Relaxed surfaces of BaTe21Nd18 (P-62m)

Miller indices refer to the conventional cell with roughly a = 7.8 Å, c = 26.6 Å. A slab's termination, or an adsorbate's site, needn't be the most stable one. Unless it was free, the lattice is the bulk crystal's, which may come from another functional.

A (30-32) slab (5 Ba, 90 Nd and 105 Te atoms), relaxed in r2SCAN+rVV10:
200
Lattice="7.7448 0 0 0 80.9046 0 0 0 26.5837" pbc="T T F"
Te 3.753 6.97 7.605
Te 3.65 60.683 7.558
Te 6.572 10.281 7.827
Te 5.138 76.447 7.766
Te 6.481 64.121 7.903
Nd 2.592 74.781 7.945
Te 5.066 49.251 8.243
Nd 1.378 8.841 8.267
Te 3.823 33.912 8.266
Nd 1.319 62.574 8.283
Te 5.124 22.496 8.451
Nd 2.514 47.572 8.511
Nd 2.554 20.815 8.639
Te 2.293 80.15 8.588
Te 6.655 37.36 8.699
Te 6.526 69.159 8.675
Nd 7.621 78.116 8.655
Te 2.237 52.988 8.904
Te 5.155 2.965 9.032
Nd 1.417 35.687 8.987
Nd 7.549 50.972 9.049
Te 6.505 15.507 9.13
Te 5.1 56.708 9.177
Nd 7.601 1.106 9.292
Nd 7.618 24.173 9.33
Te 2.308 26.197 9.276
Te 3.907 72.48 9.319
Te 6.518 42.01 9.422
Nd 1.263 70.704 9.37
Nd 7.55 54.872 9.542
Nd 2.822 4.934 9.666
Te 5.19 29.907 9.725
Nd 2.756 58.685 9.731
Te 0.064 6.558 9.843
Te 0.003 60.293 9.802
Nd 6.384 74.36 9.84
Nd 5.286 8.593 9.91
Nd 1.222 16.906 9.928
Nd 5.187 62.176 9.882
Nd 7.63 28.054 10.011
Nd 1.172 43.713 10.049
Te 3.882 45.362 9.998
Te 3.923 18.594 10.108
Nd 2.83 31.838 10.325
Te 1.247 76.027 10.282
Nd 3.727 77.867 10.298
Nd 6.354 47.264 10.382
Ba 5.499 66.338 10.37
Nd 6.452 20.424 10.471
Te 0.055 33.447 10.495
Te 2.7 64.085 10.479
Te 2.664 10.265 10.574
Nd 5.281 35.45 10.636
Nd 3.67 50.784 10.713
Te 1.186 48.969 10.773
Te 6.294 79.73 10.889
Nd 3.762 0.842 10.983
Te 1.26 22.114 10.978
Nd 3.742 23.916 10.992
Te 2.694 68.53 10.987
Te 2.718 37.201 11.243
Te 6.23 52.664 11.226
Nd 3.708 54.681 11.223
Nd 5.238 70.387 11.219
Te 1.349 2.702 11.34
Ba 7.644 39.365 11.352
Te 1.291 56.55 11.533
Nd 6.457 4.29 11.648
Te 2.565 14.658 11.551
Te 6.307 25.772 11.586
Nd 3.784 27.789 11.662
Te 2.564 41.542 11.74
Nd 6.391 58.169 11.744
Te 0.037 72.173 11.733
Nd 5.266 16.236 11.775
Nd 5.174 43.219 11.917
Nd 2.657 73.911 11.997
Te 4.006 6.313 12.114
Te 1.37 29.652 12.065
Te 3.933 60.165 12.119
Te 5.135 75.809 12.317
Nd 1.309 8.123 12.443
Te 7.734 18.197 12.424
Nd 6.469 31.258 12.372
Te 7.662 45.152 12.412
Nd 1.281 61.95 12.355
Te 6.407 63.669 12.505
Nd 2.557 46.908 12.579
Te 6.459 9.751 12.663
Nd 2.601 19.995 12.715
Te 4 33.241 12.736
Nd 0.031 77.469 12.678
Te 5.065 48.788 12.813
Te 2.554 79.432 12.946
Te 5.142 21.824 12.991
Nd 1.346 35.02 13.107
Nd 7.693 50.481 13.115
Nd 0.027 0.5 13.194
Te 6.461 68.199 13.239
Ba 3.932 12.001 13.292
Te 6.461 36.708 13.345
Te 2.484 52.454 13.292
Nd 0.027 23.503 13.39
Nd 7.693 54.426 13.469
Nd 1.346 69.888 13.477
Te 5.142 2.178 13.593
Te 2.554 25.475 13.638
Te 5.065 56.119 13.77
Te 4 71.666 13.848
Nd 2.601 4.008 13.869
Te 6.459 14.251 13.92
Nd 0.031 27.438 13.905
Nd 2.557 57.999 14.005
Nd 1.309 15.88 14.141
Te 6.407 41.238 14.079
Te 7.734 5.805 14.159
Nd 1.281 42.957 14.229
Te 7.662 59.755 14.172
Nd 6.469 73.65 14.211
Te 5.135 29.098 14.266
Te 4.006 17.69 14.47
Te 3.933 44.743 14.465
Te 1.37 75.255 14.519
Nd 2.657 30.997 14.586
Nd 5.174 61.688 14.667
Nd 5.266 7.766 14.808
Nd 6.391 46.738 14.839
Te 2.564 63.366 14.844
Nd 6.457 19.712 14.936
Te 0.037 32.735 14.85
Nd 3.784 77.118 14.922
Te 2.565 9.345 15.033
Te 6.307 79.136 14.997
Te 1.291 48.357 15.051
Te 1.349 21.3 15.243
Ba 7.644 65.542 15.232
Te 2.718 67.706 15.34
Nd 5.238 34.521 15.365
Nd 3.708 50.226 15.361
Te 6.23 52.243 15.358
Nd 3.742 0.086 15.592
Te 1.26 1.888 15.606
Nd 3.762 23.16 15.601
Te 2.694 36.377 15.597
Te 6.294 25.177 15.694
Te 1.186 55.938 15.811
Nd 3.67 54.124 15.871
Nd 5.281 69.458 15.948
Te 2.664 13.737 16.01
Nd 6.452 3.579 16.113
Te 2.7 40.822 16.105
Te 0.055 71.46 16.089
Ba 5.499 38.569 16.214
Nd 6.354 57.643 16.202
Nd 3.727 27.04 16.286
Te 1.247 28.88 16.302
Nd 2.83 73.069 16.259
Te 3.923 5.409 16.475
Nd 1.172 61.194 16.535
Te 3.882 59.546 16.586
Nd 7.63 76.853 16.573
Nd 1.222 7.097 16.656
Nd 5.286 15.41 16.673
Te 0.064 17.444 16.74
Nd 6.384 30.548 16.744
Nd 5.187 42.731 16.702
Te 0.003 44.615 16.782
Nd 2.822 19.069 16.918
Nd 2.756 46.222 16.853
Te 5.19 75 16.858
Nd 7.55 50.035 17.042
Nd 1.263 34.204 17.214
Te 6.518 62.897 17.161
Nd 7.601 22.897 17.292
Te 3.907 32.428 17.264
Te 2.308 78.71 17.308
Nd 7.618 80.735 17.254
Te 5.1 48.199 17.407
Te 6.505 8.495 17.454
Nd 7.549 53.935 17.535
Te 5.155 21.038 17.552
Nd 1.417 69.22 17.596
Te 2.237 51.919 17.68
Nd 2.554 3.187 17.944
Nd 7.621 26.792 17.929
Te 6.526 35.748 17.908
Te 6.655 67.547 17.885
Te 2.293 24.758 17.996
Te 5.124 1.507 18.132
Nd 2.514 57.335 18.073
Nd 1.378 15.162 18.317
Nd 1.319 42.333 18.301
Te 5.066 55.656 18.34
Te 3.823 70.995 18.317
Nd 2.592 30.126 18.639
Te 6.481 40.787 18.681
Te 6.572 13.721 18.757
Te 5.138 28.461 18.818
Te 3.753 17.033 18.979
Te 3.65 44.224 19.025

A (10-11) slab (2 Ba, 36 Nd and 42 Te atoms), relaxed in r2SCAN+rVV10 with the first 29 atoms held:
80
Lattice="7.7448 0 0 3.8724 27.4277 0 0 0 28.4577" pbc="T T F"
Te 1.29 0.868 11.888
Te 9.038 20.545 12.237
Nd 6.451 2.583 12.314
Te 2.571 12.896 12.633
Nd 3.872 22.249 12.667
Te 3.872 4.422 12.782
Nd 5.162 14.599 13.042
Te 6.454 24.147 13.146
Nd 1.29 6.268 13.249
Te 7.745 16.445 13.509
Nd 3.872 26.045 13.624
Te 6.443 7.971 13.659
Nd 10.323 18.284 13.978
Te 5.165 0.322 14.054
Te 5.162 19.999 14.404
Nd 2.587 2.035 14.486
Te 6.443 12.358 14.765
Nd 7.745 21.702 14.835
Te 7.745 3.869 14.949
Nd 9.035 14.052 15.213
Te 10.326 23.601 15.314
Nd 5.165 5.721 15.416
Te 3.872 15.899 15.677
Te 2.603 7.42 15.844
Nd 7.745 25.499 15.792
Nd 6.451 17.74 16.136
Te 5.162 27.203 16.22
Ba 7.745 9.613 16.398
Te 9.035 19.451 16.575
Te 9.111 21.69 7.834
Te 3.855 5.414 8.341
Te 2.877 14.025 8.253
Nd 6.417 3.685 8.396
Nd 3.845 23.253 8.707
Te 6.287 25.231 8.86
Te 6.535 8.867 9.027
Nd 5.308 15.637 9.052
Te 7.77 17.518 9.072
Nd 1.265 7.091 9.163
Nd 3.848 27.125 9.495
Te 5.027 1.302 9.557
Nd 10.171 19.434 9.706
Ba 4.09 11.242 9.996
Te 5.202 20.926 9.965
Nd 2.572 3.196 10.185
Nd 7.681 22.784 10.424
Te 6.64 13.376 10.52
Te 7.729 4.932 10.794
Nd 9.183 15.146 10.768
Nd 5.209 6.831 10.959
Te 10.266 24.702 11.07
Te 3.892 17.047 11.359
Nd 7.674 26.579 11.426
Te 2.603 8.521 11.485
Nd 6.525 18.787 11.777
Nd 6.5 1.512 16.657
Te 2.711 11.786 16.894
Nd 3.803 21.169 17.043
Te 3.867 3.283 17.102
Te 6.399 23.044 17.388
Nd 5.277 13.471 17.483
Te 7.775 15.395 17.692
Nd 1.392 5.189 17.79
Te 6.486 6.894 18.042
Nd 3.806 24.96 18.026
Nd 2.621 17.14 18.284
Te 9.063 26.813 18.489
Nd 2.406 0.881 18.768
Te 5.049 19.036 18.908
Nd 7.739 20.625 18.976
Nd 9.169 13.191 19.236
Te 7.693 2.712 19.347
Te 6.726 11.425 19.263
Nd 5.254 4.602 19.496
Te 10.169 22.522 19.607
Nd 7.717 24.49 19.758
Te 3.967 14.914 20.098
Nd 6.492 16.695 20.076
Te 2.669 5.6 20.503
Te 5.23 26.043 20.625

A (10-11) slab (2 Ba, 36 Nd and 42 Te atoms), relaxed in r2SCAN+rVV10 with the first 30 atoms held:
80
Lattice="7.7448 0 0 3.8724 27.4277 0 0 0 28.4877" pbc="T T F"
Te 5.162 21.092 11.842
Nd 2.579 3.127 11.926
Te 6.475 13.447 12.218
Nd 7.745 22.796 12.27
Te 7.745 4.968 12.385
Nd 9.037 15.146 12.646
Te 10.326 24.694 12.748
Nd 5.162 6.815 12.85
Te 3.872 16.998 13.113
Nd 7.745 26.592 13.227
Te 2.571 8.509 13.297
Nd 6.46 18.832 13.576
Te 1.29 0.868 13.659
Te 9.038 20.545 14.008
Nd 6.451 2.583 14.084
Te 2.571 12.896 14.404
Nd 3.872 22.249 14.438
Te 3.872 4.422 14.553
Nd 5.162 14.599 14.813
Te 6.454 24.147 14.916
Nd 1.29 6.268 15.02
Te 7.745 16.445 15.28
Te 6.443 7.971 15.429
Nd 3.872 26.045 15.395
Nd 10.323 18.284 15.749
Te 5.165 0.322 15.825
Te 5.162 19.999 16.174
Nd 2.587 2.035 16.257
Te 6.443 12.358 16.536
Nd 7.745 21.702 16.606
Te 6.519 15.505 7.529
Te 7.659 6.022 8.028
Nd 7.498 23.781 8.328
Te 10.04 25.641 8.501
Nd 9.144 16.3 8.602
Te 3.795 18.232 8.687
Nd 5.254 7.781 8.804
Te 2.76 9.497 8.809
Te 1.297 1.94 9.192
Nd 3.745 0.06 9.266
Nd 6.31 19.911 9.358
Te 9.019 21.501 9.516
Nd 6.613 3.768 9.879
Te 2.634 13.979 10.016
Nd 3.731 23.302 10.107
Te 3.893 5.422 10.157
Nd 5.253 15.725 10.298
Nd 1.383 7.372 10.526
Te 6.305 25.176 10.78
Te 7.74 17.596 10.999
Nd 11.508 27.136 10.986
Te 6.568 9.084 11.18
Nd 10.334 19.38 11.392
Te 5.165 1.461 11.507
Ba 3.863 11.22 11.65
Te 7.754 3.847 16.652
Te 10.278 23.62 17.045
Nd 9.065 14.01 17.103
Nd 5.247 5.717 17.263
Te 3.841 15.925 17.311
Te 2.656 7.331 17.647
Nd 7.668 25.488 17.65
Te 5.148 27.248 17.857
Nd 6.385 17.69 17.976
Ba 7.939 9.582 18.08
Nd 6.468 1.506 18.422
Te 8.915 19.557 18.452
Nd 3.913 21.079 18.675
Nd 5.12 13.709 18.886
Te 3.97 3.381 18.967
Te 2.642 11.943 19.004
Nd 1.251 5.029 19.155
Te 6.278 23.098 19.185
Nd 3.831 25.084 19.407
Te 7.678 15.348 19.728
Nd 2.489 17.199 19.706
Te 6.654 6.832 19.8
Nd 2.607 1.02 20.221
Te 9.032 26.707 20.301
Te 4.945 18.855 20.562
